Relaxed structures: Fm-3m Al(111) on R-3c ZnCO3(10-14)

10 cells of Al(111) on 2 of ZnCO3(10-14), with [1-21] along [1-210]; the film is strained by +3.8% and −4.6% in the plane and +0.8% along its normal. The learned potential PET-MAD placed the film on the substrate, for up to three pairs of terminations. DFT then relaxed up to 6 Å on each side of the interface, with the rest of the substrate held and the rest of the film rigid, and the same atoms of each slab alone.

The interface (Al60C28O84Zn28), relaxed in r2SCAN+rVV10:
200
Lattice="4.6472 0 0 0 14.5903 0 0 0 46.08" pbc="T T F"
O 3.051 1.398 7.027
O 1.591 5.046 7.028
O 3.051 8.693 7.027
O 1.591 12.341 7.028
O 1.088 2.249 7.647
O 3.556 5.897 7.645
O 1.088 9.544 7.647
O 3.556 13.192 7.645
C 2.387 2.235 7.694
C 2.257 5.883 7.693
C 2.387 9.53 7.694
C 2.257 13.178 7.693
Zn 4.599 0.435 7.861
Zn 0.043 4.083 7.861
Zn 4.599 7.73 7.861
Zn 0.043 11.378 7.861
O 2.987 3.118 8.458
O 1.656 6.766 8.458
O 2.987 10.413 8.458
O 1.656 14.062 8.458
O 3.984 0.772 9.787
O 0.662 4.419 9.785
O 3.984 8.067 9.787
O 0.662 11.714 9.785
O 1.275 1.609 10.475
C 4.639 1.608 10.509
Zn 2.344 3.419 10.467
C 0.007 5.255 10.509
O 3.372 5.256 10.474
Zn 2.301 7.067 10.468
O 1.275 8.904 10.475
C 4.639 8.903 10.509
Zn 2.344 10.714 10.467
C 0.007 12.55 10.509
O 3.372 12.552 10.474
Zn 2.301 14.362 10.468
O 4.005 2.437 11.253
O 0.641 6.084 11.253
O 4.005 9.732 11.253
O 0.641 13.379 11.253
O 2.968 0.103 12.467
O 1.679 3.751 12.467
O 2.968 7.399 12.467
O 1.679 11.046 12.467
O 1.034 0.925 13.224
C 2.324 0.925 13.224
Zn 0 2.749 13.224
C 2.324 4.572 13.224
O 3.613 4.572 13.224
Zn 0 6.396 13.224
O 1.034 8.22 13.224
C 2.324 8.22 13.224
Zn 0 10.044 13.224
C 2.324 11.868 13.224
O 3.613 11.868 13.224
Zn 0 13.691 13.224
O 2.968 1.746 13.981
O 1.679 5.394 13.981
O 2.968 9.041 13.981
O 1.679 12.689 13.981
O 0.645 3.064 15.194
O 4.003 6.711 15.194
O 0.645 10.359 15.194
O 4.003 14.007 15.194
C 0 0.238 15.95
O 1.29 0.238 15.95
Zn 2.324 2.062 15.95
C 0 3.885 15.95
O 3.358 3.885 15.95
Zn 2.324 5.709 15.95
C 0 7.533 15.95
O 1.29 7.533 15.95
Zn 2.324 9.357 15.95
C 0 11.18 15.95
O 3.358 11.18 15.95
Zn 2.324 13.004 15.95
O 4.003 1.059 16.707
O 0.645 4.707 16.707
O 4.003 8.354 16.707
O 0.645 12.002 16.707
O 1.679 2.377 17.92
O 2.968 6.024 17.92
O 1.679 9.672 17.92
O 2.968 13.319 17.92
Zn 0 1.374 18.677
C 2.324 3.198 18.677
O 3.613 3.198 18.677
Zn 0 5.022 18.677
O 1.034 6.846 18.677
C 2.324 6.846 18.677
Zn 0 8.669 18.677
C 2.324 10.493 18.677
O 3.613 10.493 18.677
Zn 0 12.317 18.677
O 1.034 14.141 18.677
C 2.324 14.141 18.677
O 2.968 0.372 19.433
O 1.679 4.02 19.433
O 2.968 7.667 19.433
O 1.679 11.315 19.433
O 0.635 8.953 20.643
O 3.991 12.615 20.614
O 0.629 1.71 20.67
O 3.994 5.326 20.686
Zn 2.301 0.758 21.364
C 4.646 6.127 21.437
Zn 2.322 7.956 21.396
O 3.361 9.782 21.406
C 4.644 9.789 21.378
Zn 2.321 11.642 21.374
C 4.625 13.45 21.356
O 1.257 13.462 21.399
O 3.367 2.535 21.456
C 0.018 2.55 21.45
Zn 2.326 4.295 21.516
O 1.284 6.131 21.462
O 0.651 10.63 22.097
O 3.951 14.274 22.076
O 0.655 3.359 22.183
O 3.996 6.966 22.177
O 2.955 11.935 23.344
O 1.579 0.948 23.356
O 1.741 8.304 23.393
O 3.012 4.652 23.636
Zn 0.051 7.399 24.031
Zn 0.01 10.988 24.007
Zn 4.574 14.566 23.981
C 2.308 9.208 24.135
C 2.335 12.802 24.085
C 2.175 1.664 24.237
O 3.446 1.774 24.213
O 3.605 9.204 24.221
O 1.04 12.779 24.157
C 2.433 5.577 24.309
O 1.18 5.696 24.337
O 1.635 10.064 24.772
O 2.982 13.658 24.75
Zn 4.302 3.6 24.939
O 3.2 6.406 25.018
O 1.454 2.251 25.142
Al 3.49 6.478 26.96
Al 1.366 2.045 27.082
Al 3.628 3.578 27.404
Al 1.293 10.82 27.421
Al 3.668 0.615 27.493
Al 1.241 5.037 27.498
Al 1.194 7.866 27.482
Al 3.581 9.342 27.459
Al 3.632 12.243 27.453
Al 1.321 13.742 27.459
Al 0.611 0.635 29.727
Al 2.911 2.075 29.716
Al 0.604 3.499 29.662
Al 2.931 5.001 29.702
Al 2.923 7.854 29.702
Al 0.589 9.341 29.733
Al 2.912 10.81 29.743
Al 0.596 12.266 29.738
Al 2.927 13.749 29.749
Al 0.581 6.44 29.765
Al 2.206 0.6 32.044
Al 4.53 2.059 32.044
Al 2.206 3.518 32.044
Al 4.53 4.977 32.044
Al 2.206 6.436 32.044
Al 4.53 7.895 32.044
Al 2.206 9.354 32.044
Al 4.53 10.813 32.044
Al 2.206 12.272 32.044
Al 4.53 13.731 32.044
Al 3.755 0.6 34.358
Al 1.432 2.059 34.358
Al 3.755 3.518 34.358
Al 1.432 4.977 34.358
Al 3.755 6.436 34.358
Al 1.432 7.895 34.358
Al 3.755 9.354 34.358
Al 1.432 10.813 34.358
Al 3.755 12.272 34.358
Al 1.432 13.731 34.358
Al 0.715 0.595 36.662
Al 3.038 2.054 36.662
Al 0.715 3.513 36.662
Al 3.038 4.972 36.662
Al 0.715 6.431 36.662
Al 3.038 7.89 36.662
Al 0.715 9.349 36.662
Al 3.038 10.809 36.662
Al 0.715 12.268 36.662
Al 3.038 13.727 36.662
Al 2.29 0.591 38.989
Al 4.613 2.05 38.989
Al 2.29 3.509 38.989
Al 4.613 4.968 38.989
Al 2.29 6.427 38.989
Al 4.613 7.886 38.989
Al 2.29 9.345 38.989
Al 4.613 10.804 38.989
Al 2.29 12.263 38.989
Al 4.613 13.722 38.989

The strained slab of Fm-3m Al(111) alone (Al60), relaxed in r2SCAN+rVV10:
60
Lattice="4.6472 0 0 0 14.5903 0 0 0 25.6" pbc="T T F"
Al 3.574 0.512 7.017
Al 1.25 1.971 7.017
Al 3.574 3.43 7.017
Al 1.25 4.889 7.017
Al 3.574 6.348 7.017
Al 1.25 7.807 7.017
Al 3.574 9.266 7.017
Al 1.25 10.725 7.017
Al 3.574 12.184 7.017
Al 1.25 13.643 7.017
Al 0.529 0.512 9.325
Al 2.853 1.971 9.325
Al 0.529 3.43 9.325
Al 2.853 4.889 9.325
Al 0.529 6.348 9.325
Al 2.853 7.807 9.325
Al 0.529 9.266 9.325
Al 2.853 10.725 9.325
Al 0.529 12.184 9.325
Al 2.853 13.643 9.325
Al 2.128 0.511 11.642
Al 4.452 1.97 11.642
Al 2.128 3.429 11.642
Al 4.452 4.888 11.642
Al 2.128 6.347 11.642
Al 4.452 7.806 11.642
Al 2.128 9.265 11.642
Al 4.452 10.724 11.642
Al 2.128 12.183 11.642
Al 4.452 13.642 11.642
Al 3.677 0.511 13.956
Al 1.354 1.97 13.956
Al 3.677 3.429 13.956
Al 1.354 4.888 13.956
Al 3.677 6.347 13.956
Al 1.354 7.806 13.956
Al 3.677 9.265 13.956
Al 1.354 10.724 13.956
Al 3.677 12.183 13.956
Al 1.354 13.642 13.956
Al 0.637 0.506 16.26
Al 2.96 1.965 16.26
Al 0.637 3.424 16.26
Al 2.96 4.883 16.26
Al 0.637 6.342 16.26
Al 2.96 7.801 16.26
Al 0.637 9.26 16.26
Al 2.96 10.719 16.26
Al 0.637 12.178 16.26
Al 2.96 13.637 16.26
Al 2.212 0.501 18.587
Al 4.535 1.96 18.587
Al 2.212 3.419 18.587
Al 4.535 4.878 18.587
Al 2.212 6.337 18.587
Al 4.535 7.796 18.587
Al 2.212 9.255 18.587
Al 4.535 10.714 18.587
Al 2.212 12.174 18.587
Al 4.535 13.633 18.587
